Relaxed crystal structures

TiCu3Si3 (P6/mmm), relaxed in r2SCAN:
{"group": "P6/mmm", "cell": {"a": 7.866, "c": 3.872}, "sites": [["Ti", "2c", "1/3", "2/3", 0], ["Cu", "6j", 0.3244, 0, 0], ["Si", "6m", 0.1936, 0.3872, 0.5]]}

TiCu3Si3 (Cmcm), relaxed in r2SCAN:
{"group": "Cmcm", "cell": {"a": 3.589, "b": 27.754, "c": 3.592}, "sites": [["Ti", "4c", 0, 0.1792, 0.25], ["Cu", "4c", 0, 0.4692, 0.25], ["Cu", "4c", 0, 0.9027, 0.25], ["Cu", "4c", 0, 0.5973, 0.25], ["Si", "4c", 0, 0.0353, 0.25], ["Si", "4c", 0, 0.3438, 0.25], ["Si", "4c", 0, 0.75, 0.25]]}

TiCu3Si3 (P4/nmm), relaxed in r2SCAN:
{"group": "P4/nmm", "origin": 2, "cell": {"a": 3.652, "c": 14.219}, "sites": [["Ti", "2c", 0.25, 0.25, 0.1384], ["Cu", "4f", 0.75, 0.25, 0.2897], ["Cu", "2b", 0.75, 0.25, 0.5], ["Si", "2a", 0.75, 0.25, 0], ["Si", "2c", 0.25, 0.25, 0.8213], ["Si", "2c", 0.25, 0.25, 0.3934]]}

TiCu3Si3 (Cmcm), relaxed in r2SCAN:
{"group": "Cmcm", "cell": {"a": 3.559, "b": 139.86, "c": 3.577}, "sites": [["Ti", "4c", 0, 0.1397, 0.25], ["Ti", "4c", 0, 0.332, 0.25], ["Ti", "4c", 0, 0.6877, 0.25], ["Ti", "4c", 0, 0.784, 0.25], ["Ti", "4c", 0, 0.2358, 0.25], ["Cu", "4c", 0, 0.4937, 0.25], ["Cu", "4c", 0, 0.9803, 0.25], ["Cu", "4c", 0, 0.5198, 0.25], ["Cu", "4c", 0, 0.0327, 0.25], ["Cu", "4c", 0, 0.9543, 0.25], ["Cu", "4c", 0, 0.5457, 0.25], ["Cu", "4c", 0, 0.4414, 0.25], ["Cu", "4c", 0, 0.9284, 0.25], ["Cu", "4c", 0, 0.5716, 0.25], ["Cu", "4c", 0, 0.0845, 0.25], ["Cu", "4c", 0, 0.9025, 0.25], ["Cu", "4c", 0, 0.5975, 0.25], ["Cu", "4c", 0, 0.3896, 0.25], ["Cu", "4c", 0, 0.8768, 0.25], ["Cu", "4c", 0, 0.6232, 0.25], ["Si", "4c", 0, 0.0071, 0.25], ["Si", "4c", 0, 0.4672, 0.25], ["Si", "4c", 0, 0.0586, 0.25], ["Si", "4c", 0, 0.4155, 0.25], ["Si", "4c", 0, 0.1105, 0.25], ["Si", "4c", 0, 0.3653, 0.25], ["Si", "4c", 0, 0.8464, 0.25], ["Si", "4c", 0, 0.6536, 0.25], ["Si", "4c", 0, 0.1721, 0.25], ["Si", "4c", 0, 0.8166, 0.25], ["Si", "4c", 0, 0.2019, 0.25], ["Si", "4c", 0, 0.2982, 0.25], ["Si", "4c", 0, 0.7203, 0.25], ["Si", "4c", 0, 0.2684, 0.25], ["Si", "4c", 0, 0.75, 0.25]]}

TiCu3Si3 (Cmcm), relaxed in r2SCAN:
{"group": "Cmcm", "cell": {"a": 3.55, "b": 28.549, "c": 3.568}, "sites": [["Ti", "4c", 0, 0.0502, 0.25], ["Cu", "4c", 0, 0.188, 0.25], ["Cu", "4c", 0, 0.3189, 0.25], ["Cu", "4c", 0, 0.7501, 0.25], ["Si", "4c", 0, 0.4724, 0.25], ["Si", "4c", 0, 0.8796, 0.25], ["Si", "4c", 0, 0.6206, 0.25]]}

TiCu3Si3 (Pmn21), relaxed in r2SCAN:
{"group": "Pmn2_1", "cell": {"a": 3.668, "b": 6.95, "c": 7.379}, "sites": [["Ti", "2a", 0, 0.2287, 0], ["Cu", "2a", 0, 0.4205, 0.3721], ["Cu", "2a", 0, 0.6411, 0.1016], ["Cu", "2a", 0, 0.8611, 0.8027], ["Si", "2a", 0, 0.1016, 0.5439], ["Si", "2a", 0, 0.5624, 0.6686], ["Si", "2a", 0, 0.9279, 0.2644]]}

TiCu3Si3 (C2/m), relaxed in r2SCAN:
{"group": "C2/m", "cell": {"a": 5.029, "b": 5.142, "c": 14.112, "beta": 94.3}, "sites": [["Ti", "4i", 0.2212, 0, 0.3602], ["Cu", "4i", 0.6643, 0, 0.0707], ["Cu", "8j", 0.4393, 0.2507, 0.1998], ["Si", "4i", 0.1647, 0, 0.0816], ["Si", "4i", 0.7119, 0, 0.3149], ["Si", "4h", 0, 0.2497, 0.5]]}

Cu3Si (Pmma), no spin, relaxed in r2SCAN:
{"group": "Pmma", "cell": {"a": 3.603, "b": 3.609, "c": 7.21}, "sites": [["Si", "2e", 0.25, 0, 0.1346], ["Cu", "2f", 0.25, 0.5, 0.882], ["Cu", "2e", 0.25, 0, 0.6284], ["Cu", "2f", 0.25, 0.5, 0.373]]}

TiCu3Si3 (Amm2), relaxed in r2SCAN:
{"group": "Amm2", "cell": {"a": 3.579, "b": 3.587, "c": 27.704}, "sites": [["Ti", "2a", 0, 0, 0.0707], ["Ti", "2b", 0.5, 0, 0.4285], ["Cu", "2b", 0.5, 0, 0.1539], ["Cu", "2a", 0, 0, 0.6535], ["Cu", "2b", 0.5, 0, 0.7181], ["Cu", "2b", 0.5, 0, 0.283], ["Cu", "2a", 0, 0, 0.783], ["Cu", "2a", 0, 0, 0.3501], ["Si", "2b", 0.5, 0, 0.0007], ["Si", "2a", 0, 0, 0.5011], ["Si", "2b", 0.5, 0, 0.5958], ["Si", "2a", 0, 0, 0.2173], ["Si", "2b", 0.5, 0, 0.8457], ["Si", "2a", 0, 0, 0.9106]]}

Cu3Si (I4/mmm), no spin, relaxed in r2SCAN:
{"group": "I4/mmm", "cell": {"a": 3.598, "c": 14.344}, "sites": [["Si", "4e", 0, 0, 0.1267], ["Cu", "4e", 0, 0, 0.3765], ["Cu", "4c", 0, 0.5, 0], ["Cu", "4d", 0, 0.5, 0.25]]}

TiCu3Si3 (Amm2), relaxed in r2SCAN:
{"group": "Amm2", "cell": {"a": 3.577, "b": 3.559, "c": 139.603}, "sites": [["Ti", "2a", 0, 0, 0.014], ["Ti", "2b", 0.5, 0, 0.293], ["Ti", "2a", 0, 0, 0.8213], ["Ti", "2b", 0.5, 0, 0.8411], ["Ti", "2a", 0, 0, 0.3695], ["Ti", "2b", 0.5, 0, 0.3894], ["Ti", "2a", 0, 0, 0.9177], ["Ti", "2b", 0.5, 0, 0.9376], ["Ti", "2a", 0, 0, 0.4659], ["Ti", "2b", 0.5, 0, 0.4857], ["Cu", "2b", 0.5, 0, 0.0305], ["Cu", "2a", 0, 0, 0.5305], ["Cu", "2b", 0.5, 0, 0.0563], ["Cu", "2a", 0, 0, 0.5563], ["Cu", "2b", 0.5, 0, 0.0823], ["Cu", "2a", 0, 0, 0.5823], ["Cu", "2b", 0.5, 0, 0.1082], ["Cu", "2a", 0, 0, 0.6082], ["Cu", "2b", 0.5, 0, 0.1341], ["Cu", "2a", 0, 0, 0.6341], ["Cu", "2b", 0.5, 0, 0.16], ["Cu", "2a", 0, 0, 0.66], ["Cu", "2b", 0.5, 0, 0.1859], ["Cu", "2a", 0, 0, 0.6859], ["Cu", "2b", 0.5, 0, 0.2118], ["Cu", "2a", 0, 0, 0.7119], ["Cu", "2b", 0.5, 0, 0.2378], ["Cu", "2a", 0, 0, 0.7377], ["Cu", "2b", 0.5, 0, 0.2636], ["Cu", "2a", 0, 0, 0.7637], ["Cu", "2b", 0.5, 0, 0.5434], ["Cu", "2a", 0, 0, 0.0693], ["Cu", "2b", 0.5, 0, 0.5952], ["Cu", "2a", 0, 0, 0.1211], ["Cu", "2b", 0.5, 0, 0.647], ["Cu", "2a", 0, 0, 0.1729], ["Cu", "2b", 0.5, 0, 0.6988], ["Cu", "2a", 0, 0, 0.2248], ["Cu", "2b", 0.5, 0, 0.7507], ["Cu", "2a", 0, 0, 0.2771], ["Si", "2a", 0, 0, 0.0433], ["Si", "2b", 0.5, 0, 0.5693], ["Si", "2a", 0, 0, 0.0952], ["Si", "2b", 0.5, 0, 0.6211], ["Si", "2a", 0, 0, 0.147], ["Si", "2b", 0.5, 0, 0.673], ["Si", "2a", 0, 0, 0.1989], ["Si", "2b", 0.5, 0, 0.7248], ["Si", "2a", 0, 0, 0.2506], ["Si", "2b", 0.5, 0, 0.7762], ["Si", "2b", 0.5, 0, 0.0001], ["Si", "2a", 0, 0, 0.5001], ["Si", "2b", 0.5, 0, 0.519], ["Si", "2a", 0, 0, 0.7889], ["Si", "2a", 0, 0, 0.3071], ["Si", "2b", 0.5, 0, 0.8071], ["Si", "2b", 0.5, 0, 0.3256], ["Si", "2a", 0, 0, 0.3369], ["Si", "2b", 0.5, 0, 0.3554], ["Si", "2a", 0, 0, 0.8553], ["Si", "2b", 0.5, 0, 0.8738], ["Si", "2a", 0, 0, 0.8851], ["Si", "2a", 0, 0, 0.4035], ["Si", "2b", 0.5, 0, 0.9036], ["Si", "2b", 0.5, 0, 0.422], ["Si", "2a", 0, 0, 0.4333], ["Si", "2b", 0.5, 0, 0.4518], ["Si", "2a", 0, 0, 0.9518], ["Si", "2b", 0.5, 0, 0.9703], ["Si", "2a", 0, 0, 0.9816]]}

TiCu3Si3 (P-1), relaxed in r2SCAN:
{"group": "P-1", "cell": {"a": 3.571, "b": 3.579, "c": 28.308, "alpha": 89.2, "beta": 87.22, "gamma": 89.83}, "sites": [["Ti", "2i", 0.0188, 0.2553, 0.4515], ["Ti", "2i", 0.4277, 0.229, 0.6883], ["Cu", "2i", 0.1055, 0.778, 0.2304], ["Cu", "2i", 0.1308, 0.2842, 0.1666], ["Cu", "2i", 0.157, 0.7894, 0.103], ["Cu", "2i", 0.3222, 0.1988, 0.9634], ["Cu", "2i", 0.343, 0.7103, 0.8971], ["Cu", "2i", 0.3945, 0.7219, 0.7696], ["Si", "2i", 0.0463, 0.763, 0.3806], ["Si", "2i", 0.0829, 0.2725, 0.2874], ["Si", "2i", 0.1778, 0.2979, 0.0435], ["Si", "2i", 0.3682, 0.2174, 0.832], ["Si", "2i", 0.4538, 0.7369, 0.6195], ["Si", "2i", 0.4891, 0.2469, 0.5281]]}
